Relaxed structures from a DFT study of the aqueous cleavage of the Ge-H bond of GeH(GeH3)2-H (a cluster model of germanium) by HF2⁻; 3 further explicit waters

They can include metastable forms and fragments. Learned potentials proposed many of the starting structures.

The reactants' complex (2 F, 3 Ge, 15 H and 3 O atoms, charge -1, singlet), relaxed in B3LYP-D4 in a continuum of water:
23
pbc="F F F"
Ge -2.438 -0.296 -0.433
Ge -0.721 1.204 -1.29
Ge -0.463 3.145 0.157
H -1.122 1.674 -2.708
F 2.806 0.305 0.842
F 3.088 -1.215 -0.839
O 0.024 -2.812 1.352
O 0.569 -0.197 2.197
O 0.825 -2.54 -1.333
H -3.836 0.28 -0.747
H -2.344 -1.697 -1.072
H -2.321 -0.448 1.096
H 0.626 0.464 -1.419
H -1.743 4.007 0.128
H -0.217 2.707 1.616
H 0.722 4.03 -0.286
H 1.664 -2.036 -1.192
H 0.185 -1.898 1.677
H 2.95 -0.451 -0.001
H -0.118 0.391 1.846
H 1.385 0.036 1.69
H 0.276 -2.769 0.403
H 0.204 -1.883 -1.683

The products' complex (2 F, 3 Ge, 15 H and 3 O atoms, charge -1, singlet), relaxed in B3LYP-D4 in a continuum of water:
23
pbc="F F F"
Ge -0.661 1.696 0.657
Ge -1.403 -0.612 0.901
Ge -1.858 -1.988 -1.053
H -3.33 1.189 -1.524
F -3.225 -0.214 1.34
F 0.706 -1.151 0.468
O 1.816 -0.227 -1.717
O 3.811 0.894 -0.058
O 2.444 -0.191 2.175
H 0.437 2.036 1.686
H -0.082 1.928 -0.754
H -1.835 2.678 0.861
H -1.129 -1.316 2.243
H -1.296 -3.412 -0.855
H -3.373 -2.098 -1.33
H -1.182 -1.377 -2.297
H -2.777 1.17 -2.046
H 1.239 0.489 -2.02
H 1.352 -0.595 -0.918
H 3.424 0.573 0.786
H 3.176 0.558 -0.729
H 1.989 0.542 2.617
H 1.758 -0.574 1.565
